Relaxed structures: amorphous SiO2/HfO2 with an oxide layer of 75% Zr and 25% W

Each slab has the added oxide between SiO2 below and HfO2 above. Learned potentials melted, quenched and relaxed it. DFT then relaxed only its middle, for up to 12 steps.

A slab (Hf24O114Si24W2Zr6), relaxed in r2SCAN:
170
Lattice="10.5 0 0 0 10.5 0 0 0 30" pbc="T T F"
O 3.696 0.195 5.43
O 1.957 2.213 5.467
O 0.95 10.071 5.516
O 6.264 9.827 5.63
O 7.103 7.134 5.803
O 8.821 9.131 5.813
Si 2.177 0.62 5.89
O 6.562 4.452 5.898
O 9.173 5.46 5.894
O 1.336 4.87 5.984
O 0.394 7.495 6.145
O 3.919 3.954 6.242
Si 5.102 0.3 6.286
Si 2.313 3.588 6.334
Si 7.601 5.665 6.34
Si 7.304 8.705 6.258
Si 10.387 9.056 6.301
O 5.554 1.892 6.406
Si 0.138 5.901 6.494
Si 5.445 3.518 6.7
O 2.238 0.575 7.498
O 10.259 9.547 7.843
O 4.855 10.169 7.77
O 2.057 3.175 7.881
O 6.982 8.707 7.871
O 7.612 5.646 7.963
O 0.058 5.784 8.109
O 5.776 3.847 8.29
Si 1.889 1.726 8.566
Si 5.565 8.991 8.636
O 4.657 7.613 8.675
O 2.451 6.016 8.924
O 0.335 1.472 8.962
Si 6.919 4.729 9.094
Si 10.296 10.442 9.172
Si 0.908 5.876 9.46
O 8.208 3.997 9.743
Si 3.491 7.054 9.653
O 2.807 1.728 9.927
O 8.905 10.444 10.004
O 2.833 8.427 10.108
O 5.811 9.466 10.163
O 0.919 9.911 10.191
O 0.294 4.64 10.32
O 6.012 5.197 10.33
O 0.687 7.144 10.453
Si 9.269 4.421 10.896
Si 1.416 8.562 10.92
O 3.812 6.2 11.001
Si 2.833 2.339 11.435
O 3.892 3.6 11.413
Si 4.787 4.968 11.363
Si 9.054 10.063 11.586
O 8.773 5.747 11.699
O 9.961 8.72 11.76
Si 6.034 9.315 11.754
O 1.304 2.561 11.909
O 9.287 3.191 11.918
O 7.617 9.503 12.083
O 5.504 7.871 12.258
O 9.773 0.735 12.423
O 1.966 8.714 12.445
Si 10.373 2.242 12.617
O 5.352 10.474 12.634
O 3.321 1.356 12.667
O 5.478 5.283 12.803
Zr 9.46 7.18 12.885
Si 5.337 6.76 13.458
O 0.624 6.644 13.581
W 4.353 0.72 14.08
O 10.442 2.593 14.182
O 3.883 6.695 14.241
Zr 2.156 7.847 14.174
O 5.177 2.373 14.315
O 9.162 8.722 14.273
O 6.444 7.27 14.546
O 4.079 9.288 14.57
O 5.946 0.213 15.262
O 7.594 3.072 15.325
O 3.072 0.943 15.395
O 1.319 9.152 15.412
Si 5.992 3.217 15.508
O 5.28 4.658 15.594
Hf 5.635 8.698 15.719
O 10.065 0.431 15.755
Hf 9.602 2.704 15.94
W 9.624 9.146 15.954
O 1.814 6.135 16.088
O 9.879 7.238 16.199
O 10.107 4.57 16.451
Zr 3.794 5.637 16.482
O 7.917 9.439 16.516
Si 0.295 6 16.744
Zr 1.617 0.277 16.756
O 4.509 7.457 16.848
O 5.563 2.439 16.918
Hf 6.726 0.72 17.076
O 0.794 2.118 17.26
O 8.411 1.798 17.435
O 0.187 9.319 17.636
O 5.656 9.565 17.661
O 3.817 4.524 18.092
O 0.426 6.303 18.354
O 2.603 9.868 18.354
O 3.001 1.944 18.94
O 6.272 6.84 18.856
Hf 4.801 8.091 18.898
O 6.364 1.351 18.988
O 3.011 7.104 18.961
Hf 4.813 2.982 19.09
Hf 1.278 8.269 19.054
Hf 8.267 2.533 19.324
Zr 0.965 2.696 19.314
O 6.756 3.92 19.314
O 9.955 1.17 19.508
O 9.634 3.952 19.526
O 9.951 8.086 19.907
O 1.489 4.453 20.148
Hf 10.126 5.918 20.286
O 4.646 9.606 20.285
Hf 2.973 0.421 20.362
Zr 6.395 5.639 20.407
O 7.864 9.519 20.445
Hf 3.04 5.652 20.463
Hf 6.34 0.184 20.634
O 4.593 4.345 20.565
O 1.347 9.631 20.58
Hf 9.773 10.023 20.655
O 4.692 1.645 20.93
O 8.248 6.296 20.915
O 4.738 6.929 20.926
O 1.477 1.741 20.996
O 1.347 6.866 20.967
O 7.943 1.654 21.056
O 2.965 0.424 22.61
O 6.469 0.424 22.61
O 9.968 0.424 22.611
O 2.972 5.675 22.61
O 6.474 5.674 22.607
O 9.97 5.673 22.609
O 2.973 2.951 22.81
O 6.475 2.953 22.807
O 9.973 2.952 22.808
O 2.972 8.203 22.805
O 6.471 8.202 22.802
O 9.972 8.202 22.805
Hf 1.221 1.84 23.096
Hf 4.725 1.842 23.095
Hf 8.222 1.839 23.096
Hf 1.222 7.091 23.092
Hf 4.721 7.09 23.09
Hf 8.222 7.09 23.089
Hf 2.973 4.426 24.197
Hf 6.475 4.429 24.195
Hf 9.972 4.426 24.196
Hf 2.971 9.677 24.195
Hf 6.47 9.674 24.194
Hf 9.97 9.676 24.195
O 1.219 0.471 24.569
O 4.719 0.473 24.567
O 8.22 0.473 24.571
O 1.222 3.28 24.624
O 4.726 3.282 24.621
O 8.223 3.283 24.621
O 1.223 5.721 24.565
O 4.725 5.722 24.564
O 8.222 5.725 24.567
O 1.221 8.531 24.617
O 4.722 8.53 24.618
O 8.219 8.531 24.614

A slab (Hf24O114Si24W2Zr6), relaxed in r2SCAN:
170
Lattice="10.5 0 0 0 10.5 0 0 0 30" pbc="T T F"
O 8.274 3.358 5.381
O 6.327 1.685 5.463
O 5.627 4.313 5.697
O 10.084 5.055 5.791
O 4.597 10.316 5.823
O 1.891 0.118 5.922
Si 6.782 3.162 5.953
O 0.167 2.249 6.096
Si 9.652 3.538 6.237
O 1.067 7.062 6.244
O 9.786 10.264 6.223
O 9.02 7.674 6.263
O 7.184 9.766 6.325
Si 5.993 0.391 6.391
O 3.303 5.57 6.538
O 3.271 8.268 6.463
Si 3.222 9.884 6.543
Si 0.534 0.724 6.625
Si 10.114 6.482 6.601
Si 8.67 9.215 6.753
Si 4.653 4.762 6.963
Si 2.508 6.942 6.955
O 6.888 3.154 7.581
O 4.352 3.371 7.799
O 9.363 3.619 7.821
O 5.704 0.952 7.915
O 5.41 5.811 7.928
O 3.261 10.345 8.095
O 9.987 6.098 8.193
O 0.81 0.624 8.255
Si 5.638 2.513 8.388
O 8.748 9.251 8.375
O 2.224 7.022 8.547
Si 9.175 4.836 8.859
O 6.569 7.898 8.873
Si 2.168 0.381 9.145
O 7.698 5.417 9.123
Si 6.348 6.304 9.128
Si 7.678 8.913 9.553
O 2.603 1.785 9.831
O 5.88 2.662 9.941
O 6.919 10.261 10.069
O 9.825 4.313 10.235
Si 2.152 6.792 10.175
O 1.855 5.185 10.345
O 1.9 9.824 10.338
O 5.627 5.882 10.476
O 8.27 8.243 10.948
O 4.352 10.211 10.896
O 3.494 7.279 10.971
Si 0.631 4.473 11.155
O 0.936 7.389 11.169
Si 5.893 10.354 11.319
Si 2.578 2.243 11.393
Si 5.548 2.712 11.508
Si 2.898 10.005 11.617
O 3.967 3.029 11.658
O 1.246 3.085 11.699
Si 5.942 5.502 11.994
O 6.03 1.28 12.114
O 6.338 3.946 12.186
O 2.526 0.92 12.332
O 6.196 9.076 12.258
Si 7.467 8.064 12.386
O 0.163 5.298 12.477
O 7.089 6.489 12.517
O 4.52 5.76 12.718
Si 0.794 6.779 12.697
Si 3.621 7.387 12.674
O 2.85 8.884 12.724
O 2.331 6.47 13.23
O 8.077 8.409 13.822
O 0.069 7.556 13.884
O 4.595 7.766 13.978
O 3.296 2.954 14.273
Zr 3.457 4.882 14.377
O 6.968 3.032 14.928
O 1.152 0.815 15.184
O 8.802 5.628 15.199
Zr 9.151 7.572 15.262
O 8.982 1.797 15.444
O 6.598 10.378 15.42
Hf 3.048 1.542 15.595
O 4.904 5.192 15.603
O 1.949 5.303 15.578
Zr 5.066 8.753 15.604
O 3.787 10.189 15.587
W 6.617 1.595 15.943
W 10.166 0.663 16.127
O 9.577 9.501 16.067
Zr 8.48 4.014 16.167
O 4.96 1.908 16.372
O 6.864 7.659 16.848
O 4.178 7.64 16.986
O 10.242 3.876 17.146
O 2.57 2.485 17.199
Zr 1.061 5.499 17.23
O 10.267 7.11 17.201
Zr 5.496 5.875 17.344
O 7.398 1.935 17.527
O 7.216 4.708 17.509
O 10.433 1.134 17.803
O 4.94 4.229 18.459
O 2.341 6.497 18.472
Hf 6.909 8.224 18.83
O 8.693 9.404 18.8
O 5.264 9.544 18.769
O 1.576 4.244 18.88
O 1.536 9.081 18.929
Hf 3.352 3.055 18.991
O 5.4 6.943 19.145
Hf 10.222 8.01 19.063
Hf 3.555 8.055 19.063
Hf 0.12 2.815 19.162
Hf 6.642 3.169 19.194
O 8.736 3.564 19.212
O 4.899 1.89 19.511
O 8.285 6.885 19.503
O 1.995 1.699 19.679
O 7.148 1.361 20.238
O 0.113 6.401 20.161
Hf 5.332 0.174 20.421
O 10.205 1.238 20.418
Hf 1.501 10.473 20.431
Hf 8.626 0.069 20.488
Hf 8.805 5.173 20.484
Hf 2.01 5.593 20.51
O 3.451 9.772 20.705
O 3.239 4.01 20.843
O 6.972 4.223 20.842
O 3.187 7.13 20.761
O 6.899 9.29 20.845
O 10.489 3.999 20.933
O 10.323 9.2 20.896
O 1.656 5.241 22.557
O 5.157 5.245 22.558
O 8.648 5.245 22.559
O 1.655 10.49 22.552
O 5.157 10.493 22.554
O 8.647 10.494 22.554
O 1.659 2.715 22.748
O 5.16 2.717 22.754
O 8.658 2.718 22.752
O 1.658 7.964 22.75
O 5.158 7.966 22.754
O 8.657 7.967 22.752
Hf 3.409 3.83 23.039
Hf 6.908 3.835 23.043
Hf 10.409 3.83 23.04
Hf 3.41 9.079 23.037
Hf 6.908 9.084 23.04
Hf 10.409 9.078 23.036
Hf 1.659 1.242 24.135
Hf 5.159 1.244 24.139
Hf 8.657 1.245 24.138
Hf 1.658 6.493 24.14
Hf 5.159 6.494 24.143
Hf 8.657 6.495 24.143
O 3.408 5.199 24.513
O 6.906 5.201 24.521
O 10.407 5.199 24.511
O 3.408 10.448 24.508
O 10.406 10.449 24.505
O 6.906 10.45 24.515
O 3.408 2.389 24.565
O 6.909 2.392 24.566
O 10.41 2.39 24.564
O 3.408 7.641 24.567
O 6.91 7.643 24.568
O 10.409 7.641 24.565

A slab (Hf24O114Si24W2Zr6), relaxed in r2SCAN:
170
Lattice="10.5 0 0 0 10.5 0 0 0 30" pbc="T T F"
O 10.432 10.447 5.23
O 2.629 0.649 5.331
O 0.204 5.222 5.328
O 2.8 4.302 5.448
O 7.85 9.579 5.353
O 0.784 2.546 5.508
O 8.093 5.905 5.519
O 5.471 4.987 5.56
O 6.049 7.687 5.713
O 9.876 7.841 5.682
O 5.212 10.276 5.727
Si 1.084 0.961 5.812
Si 1.238 4.073 5.909
Si 9.383 9.387 5.923
O 4.524 2.376 6.043
Si 6.55 6.152 6.026
Si 9.622 6.257 6.029
Si 4.257 4.004 6.143
Si 6.425 9.243 6.111
Si 4.026 0.804 6.199
O 1.032 0.646 7.399
O 1.184 4.244 7.521
O 9.28 9.691 7.528
O 6.723 6.075 7.621
O 9.85 6.064 7.647
O 3.598 0.367 7.733
O 4.113 4.438 7.7
O 6.734 9.429 7.713
Si 2.177 0.593 8.522
Si 0.467 5.274 8.541
Si 8.024 10.09 8.477
O 7.815 1.216 8.567
O 5.628 2.714 8.847
O 7.855 3.98 8.829
Si 7.114 5.44 9.039
O 1.622 6.387 8.969
Si 4.727 4.03 9.14
Si 7.203 2.533 9.273
O 1.854 9.797 9.414
O 2.236 1.861 9.476
O 5.677 5.176 9.752
O 7.479 9.548 9.926
O 0.088 4.588 9.995
O 7.931 6.425 10.014
O 3.696 3.719 10.344
O 9.785 9.975 10.273
Si 1.96 6.994 10.42
Si 0.803 9.596 10.602
O 3.396 7.648 10.707
Si 3.124 2.272 10.77
O 7.411 2.406 10.877
O 0.797 8.024 10.877
O 4.22 1.179 11.214
Si 8.457 9.59 11.18
O 1.768 5.806 11.542
Si 0.301 4.983 11.607
Si 8.173 6.619 11.616
O 9.909 2.191 11.711
O 1.165 0.066 11.847
O 8.427 8.189 11.949
O 2.059 2.486 11.958
O 9.544 5.879 11.988
Si 8.326 1.903 12.116
O 8.269 0.271 12.242
O 4.802 9.263 12.24
Si 0.771 1.593 12.338
Si 3.77 8.016 12.269
O 7.005 6.004 12.526
Si 4.584 0.358 12.597
O 0.698 4.272 13.005
O 4.185 6.614 12.979
O 2.453 8.403 13.131
O 5.887 0.948 13.296
O 7.924 2.582 13.506
O 3.368 0.523 13.628
Zr 2.45 5.184 13.705
O 0.591 1.244 13.896
O 4.257 4.248 13.914
Zr 5.745 5.693 14.016
Hf 2.051 9.833 14.441
Zr 6.76 1.649 14.916
O 6.218 7.483 15.027
O 1.587 6.433 15.171
O 8.769 0.792 15.286
O 2.177 3.986 15.307
O 6.469 4.183 15.32
O 0.256 9.565 15.402
W 10.453 1.219 15.704
O 4.292 6.038 15.746
O 6.293 10.116 15.71
O 4.853 2.057 15.772
O 1.916 0.986 15.909
O 10.342 2.938 16.025
O 3.181 9.171 15.999
Hf 4.148 3.969 16.131
O 8.491 7.862 16.111
W 6.81 8.533 16.354
Zr 0.618 4.913 16.462
O 9.151 5.194 16.57
Zr 2.918 7.206 16.587
Zr 3.608 0.912 16.959
O 7.484 2.114 17.1
Hf 7.554 4.104 17.051
Hf 9.88 8.933 17.096
O 10.482 0.533 17.495
O 2.482 5.344 17.524
O 0.805 7.429 17.478
O 3.176 2.878 17.591
O 7.968 9.666 17.689
O 5.635 4.346 17.799
O 5.875 7.817 17.782
O 5.304 0.621 18.197
O 0.436 4.081 18.412
Hf 7.371 0.784 18.746
O 3.225 7.81 18.697
O 2.744 0.61 18.845
O 7.987 4.129 19.121
O 10.265 9.099 19.096
Hf 2.516 4.134 19.169
Hf 0.701 0.506 19.45
Hf 1.332 7.715 19.431
O 9.224 1.551 19.562
O 4.13 5.464 19.643
Hf 5.036 7.226 19.597
Hf 9.722 3.483 19.834
Hf 5.803 4.088 19.818
Hf 4.568 0.994 20.014
O 6.379 2.12 20.012
O 3.98 2.881 20.049
O 1.219 2.476 20.178
O 1.386 5.848 20.154
O 6.432 9.903 20.209
O 6.559 6.037 20.347
O 1.714 9.48 20.366
O 5.041 7.897 21.552
O 10.368 4.166 21.723
O 0.03 0.619 21.86
O 5.26 4.349 21.868
O 0.014 7.641 21.889
O 2.479 7.726 21.929
O 5.291 0.76 21.986
O 2.557 4.264 21.988
O 2.496 0.608 22.075
Hf 1.656 2.471 22.216
Hf 1.449 5.926 22.235
Hf 6.483 9.421 22.222
O 7.751 3.964 22.278
Hf 1.368 9.422 22.299
Hf 6.692 5.791 22.405
O 7.727 7.816 22.449
O 7.802 0.332 22.874
Hf 3.966 7.699 23.343
Hf 6.603 2.269 23.364
Hf 9.33 4.15 23.462
Hf 4.086 4.4 23.497
Hf 9.388 7.491 23.5
Hf 4.018 0.512 23.596
Hf 9.563 0.812 23.595
O 0.327 2.475 23.742
O 3.242 2.476 23.666
O 0.136 5.902 23.804
O 2.823 6.017 23.833
O 5.315 6.228 23.78
O 5.261 9.236 23.792
O 8.196 5.842 23.923
O 2.712 9.359 23.905
O 10.235 9.387 23.948
O 8.414 2.422 24.304
O 5.774 3.755 24.284
O 5.544 1.203 24.604

A slab (Hf24O114Si24W2Zr6), relaxed in r2SCAN:
170
Lattice="10.5 0 0 0 10.5 0 0 0 30" pbc="T T F"
O 8.019 7.15 5.452
O 6.321 9.27 5.558
O 5.318 6.712 5.704
O 4.869 4.063 5.845
O 8.17 0.663 5.908
Si 6.573 7.713 6.03
O 5.598 1.404 6.079
O 0.346 6.641 6.1
Si 6.651 0.181 6.344
O 3.066 2.214 6.258
Si 4.449 5.534 6.445
O 2.818 5.676 6.351
O 0.367 1.914 6.496
Si 9.285 6.987 6.491
Si 4.62 2.615 6.577
O 8.524 3.012 6.677
Si 9.27 1.555 6.773
O 1.88 10.378 6.823
Si 1.857 1.486 7.055
Si 1.638 6.504 7.101
O 9.398 8.479 7.143
O 8.886 5.684 7.373
O 2.342 7.92 7.421
O 6.735 7.722 7.65
Si 8.494 4.187 7.789
O 6.513 10.289 7.943
O 4.791 5.529 8.04
O 9.37 0.597 8.096
Si 1.972 9.331 8.056
O 4.869 2.918 8.179
Si 9.541 9.507 8.399
O 7.057 4.287 8.49
O 2.27 1.735 8.643
O 1.124 5.967 8.568
O 9.59 3.572 8.818
Si 5.484 4.293 8.834
Si 6.81 8.898 8.76
O 0.569 9.319 8.892
O 3.149 9.835 9.048
O 8.338 9.016 9.366
Si 2.892 0.773 9.788
O 1.283 3.643 10.036
Si 1.376 5.282 10.022
O 5.87 8.83 10.036
Si 10.16 3.766 10.306
O 5.088 4.465 10.404
O 4.17 1.356 10.64
O 10.392 5.387 10.772
O 2.697 5.707 10.838
O 1.954 0.739 11.15
Si 4.228 5.478 11.331
O 4.857 6.93 11.299
O 9.317 3.112 11.481
Si 5.884 8.135 11.478
O 7.316 7.516 11.929
Si 3.193 1.469 11.995
O 10.272 7.955 12.062
O 2.894 3.006 12.366
O 8.407 9.976 12.363
O 5.359 9.124 12.642
W 8.711 8.4 12.883
O 4.311 5.118 12.952
O 2.783 8.596 13.095
O 3.676 0.67 13.301
Zr 9.326 4.067 13.259
Zr 1.089 7.766 13.645
O 9.089 6.067 13.7
Si 4.224 8.811 13.746
O 0.498 3.524 13.919
Zr 2.39 4.054 13.968
O 1.711 6.01 13.968
Si 5.019 5.765 14.309
O 9.821 8.716 14.443
O 6.549 5.41 14.466
O 4.689 7.351 14.471
O 8.21 3.178 14.588
O 7.515 8.129 14.632
O 5.785 2.161 14.77
O 7.872 0.535 14.888
Hf 4.117 1.249 15.205
Si 7.313 2.014 15.247
O 2.848 2.653 15.229
O 4.324 9.596 15.203
O 4.115 5.003 15.448
Zr 8.121 6.277 15.426
O 1.592 8.678 15.554
Zr 8.229 9.49 16.004
O 9.774 5.189 16.209
O 10.089 10.492 16.498
O 2.39 0.55 16.666
O 1.973 4.638 16.659
O 6.232 6.794 16.785
Zr 4.826 8.358 16.842
O 7.385 2.041 16.897
Si 3.413 5.388 16.885
W 1.151 9.736 16.869
O 3.339 6.975 17.022
O 8.884 7.637 16.985
Si 0.388 4.444 17.066
O 6.389 9.707 17.08
O 4.667 1.439 17.244
O 0.005 2.941 17.54
O 4.391 4.858 18.168
O 0.86 8.458 18.177
Hf 6.368 1.029 18.279
O 3.86 9.701 18.338
O 8.36 10.387 18.415
O 8.122 5.157 18.527
O 0.498 5.357 18.488
Hf 3.135 1.185 18.618
Hf 6.279 6.152 18.639
O 1.027 0.45 18.732
Hf 9.679 1.486 18.723
Hf 9.507 6.822 18.687
O 5.062 7.59 19.096
O 7.725 2.216 19.407
O 2.43 2.989 19.387
O 7.626 7.499 19.42
O 4.863 2.076 19.588
Hf 4.247 3.919 20.037
Hf 0.998 4.257 20.14
Hf 1.036 9.332 20.125
Hf 8.102 9.333 20.126
O 10.004 2.873 20.183
Hf 8.186 3.976 20.163
O 9.875 8.134 20.183
Hf 4.214 8.987 20.188
O 6.226 10.181 20.326
O 6.163 4.867 20.384
O 2.523 8.082 20.446
O 2.835 0.186 20.547
O 9.713 0.165 20.599
O 9.705 5.39 20.645
O 2.741 5.185 20.664
O 0.969 9.398 22.246
O 4.479 9.399 22.247
O 7.974 9.4 22.247
O 0.974 4.146 22.252
O 4.469 4.148 22.254
O 7.979 4.15 22.254
O 0.978 1.426 22.435
O 4.472 1.427 22.44
O 7.975 1.426 22.44
O 0.975 6.672 22.444
O 4.474 6.674 22.442
O 7.972 6.675 22.442
Hf 2.724 0.308 22.725
Hf 6.224 0.309 22.728
Hf 9.726 0.307 22.727
Hf 2.724 5.555 22.737
Hf 6.223 5.558 22.734
Hf 9.723 5.556 22.737
Hf 0.977 2.89 23.833
Hf 4.473 2.891 23.835
Hf 7.977 2.891 23.833
Hf 0.974 8.142 23.831
Hf 4.475 8.143 23.831
Hf 7.974 8.146 23.832
O 2.72 4.182 24.21
O 6.224 4.185 24.205
O 9.729 4.184 24.211
O 2.722 9.432 24.194
O 6.226 9.438 24.203
O 9.723 9.436 24.202
O 2.724 1.738 24.26
O 6.224 1.744 24.256
O 9.728 1.741 24.253
O 2.726 6.992 24.263
O 6.223 6.995 24.26
O 9.722 6.994 24.259

A slab (Hf24O114Si24W2Zr6), relaxed in r2SCAN:
170
Lattice="10.5 0 0 0 10.5 0 0 0 30" pbc="T T F"
O 5.676 0.878 5.348
O 5.989 3.707 5.48
O 4.788 8.552 5.563
O 7.83 5.786 5.755
O 5.156 6.067 6.11
Si 5.959 2.256 6.23
O -0.001 6.681 6.202
O 2.629 6.923 6.242
Si 5.198 10.013 6.167
Si 6.423 5.077 6.256
Si 4.192 7.309 6.47
O 2.158 2.069 6.624
O 1.403 4.589 6.619
Si 8.938 6.659 6.61
O 8.448 8.192 6.603
O 8.978 0.225 6.838
O 3.774 10.405 6.836
O 7.445 2.252 6.853
Si 1.363 6.176 6.942
O 10.113 2.678 7.146
O 6.44 9.789 7.188
O 4.737 2.256 7.33
Si 1.163 3.161 7.306
Si 3.377 1.341 7.42
Si 8.029 9.513 7.396
Si 8.837 1.728 7.45
O 6.666 4.734 7.85
O 8.926 6.031 8.12
O 4.245 7.67 8.067
O 1.363 6.406 8.57
O 6.693 7.176 8.691
Si 7.486 5.762 8.804
O 2.813 1.052 8.917
O 1.645 3.34 8.861
O 8.263 9.516 9.006
O 8.643 1.626 9.058
Si 5.213 7.354 9.308
Si 8.181 0.343 9.925
Si 2.209 2.197 9.881
Si 1.138 7.169 9.974
O 0.386 8.624 9.997
O 5.2 8.762 10.124
O 7.581 5.191 10.323
O 4.726 6.173 10.303
O 6.692 0.487 10.512
O 2.554 7.464 10.707
O 1.083 1.49 10.785
O 3.358 2.658 10.933
O 0.342 6.168 10.954
O 9.202 0.024 11.11
Si 5.665 9.906 11.155
Si 10.159 9.25 11.333
Si 3.669 6.613 11.469
O 4.425 0.308 11.636
Si 7.536 5.141 11.982
O 9.34 8.037 12.012
Si 3.854 1.72 12.179
O 3.039 5.299 12.229
Si 1.05 1.008 12.332
Si 10.063 6.592 12.322
O 6.665 6.444 12.426
O 6.356 9.125 12.397
O 0.739 9.909 12.373
O 9.014 5.423 12.572
O 7.081 3.778 12.698
O 4.329 7.47 12.675
O 2.52 1.224 13.048
O 10.479 1.993 13.005
Si 5.919 7.706 13.076
O 4.768 2.528 13.181
O 0.518 6.85 13.572
W 3.255 5.074 14.073
Zr 6.519 2.56 14.245
Si 9.782 2.106 14.444
O 8.284 1.471 14.466
O 4.944 5.298 14.539
O 2.631 3.559 14.56
O 6.096 7.858 14.661
O 9.594 3.657 14.93
O 2.153 9.52 14.896
O 5.286 0.529 14.951
Zr 0.898 8.079 15.14
O 2.434 6.261 15.156
Zr 3.35 0.489 15.453
O 0.181 1.333 15.54
O 9.776 9.085 15.594
O 6.472 3.659 15.81
Zr 6.03 9.309 16.111
O 8.19 5.595 16.285
Zr 5.874 5.641 16.526
Zr 9.337 0.212 16.586
W 9.37 4.344 16.659
O 4.116 9.556 16.748
O 7.428 10.49 16.738
O 0.512 4.993 16.761
O 4.086 4.451 16.934
O 3.054 1.682 17.006
O 4.206 6.933 17.087
O 1.164 7.527 17.096
O 8.793 2.571 17.276
Hf 2.509 5.787 17.259
O 6.647 7.632 17.276
Hf 3.811 2.907 18.256
O 6.251 4.812 18.422
Hf 3.971 8.449 18.534
O 9.779 9.982 18.467
O 9.044 4.576 18.602
O 5.699 2.156 18.688
O 2.246 4.214 18.65
O 5.74 9.686 18.714
Hf 7.489 3.092 18.833
O 2.194 9.518 18.765
O 9.13 7.41 18.904
Hf 0.523 8.201 18.943
O 2.606 6.851 19.079
Hf 7.212 8.104 19.206
O 5.294 7.273 19.637
O 3.698 1.573 19.95
O 7.742 1.472 19.995
Hf 5.647 0.525 20.139
O 0.541 1.437 20.159
Hf 2.189 0.312 20.309
Hf 9.425 0.363 20.296
Hf 2.042 5.285 20.338
Hf 5.806 5.481 20.309
Hf 9.274 5.706 20.265
O 0.525 6.724 20.353
O 7.488 6.657 20.61
O 7.439 4.115 20.682
O 4.019 4.503 20.679
O 7.521 9.527 20.674
O 4.028 9.602 20.696
O 0.379 4.285 20.804
O 0.45 9.395 20.759
O 2.236 0.164 22.388
O 5.736 0.168 22.389
O 9.229 0.169 22.389
O 2.237 5.414 22.387
O 5.735 5.417 22.387
O 9.229 5.418 22.388
O 2.241 2.888 22.579
O 5.741 2.891 22.585
O 9.241 2.892 22.585
O 2.242 8.139 22.58
O 5.742 8.141 22.585
O 9.24 8.143 22.585
Hf 0.491 4.005 22.871
Hf 3.991 4.006 22.872
Hf 7.489 4.008 22.874
Hf 0.491 9.255 22.872
Hf 3.992 9.255 22.873
Hf 7.49 9.258 22.876
Hf 2.241 1.419 23.971
Hf 5.741 1.42 23.974
Hf 9.24 1.422 23.974
Hf 2.241 6.668 23.97
Hf 5.741 6.668 23.973
Hf 9.24 6.671 23.973
O 0.488 0.126 24.341
O 3.991 0.125 24.344
O 7.486 0.129 24.349
O 0.488 5.376 24.339
O 3.99 5.375 24.343
O 7.486 5.378 24.346
O 0.493 2.567 24.398
O 3.989 2.567 24.398
O 7.492 2.57 24.4
O 0.493 7.816 24.397
O 3.99 7.816 24.399
O 7.492 7.819 24.401
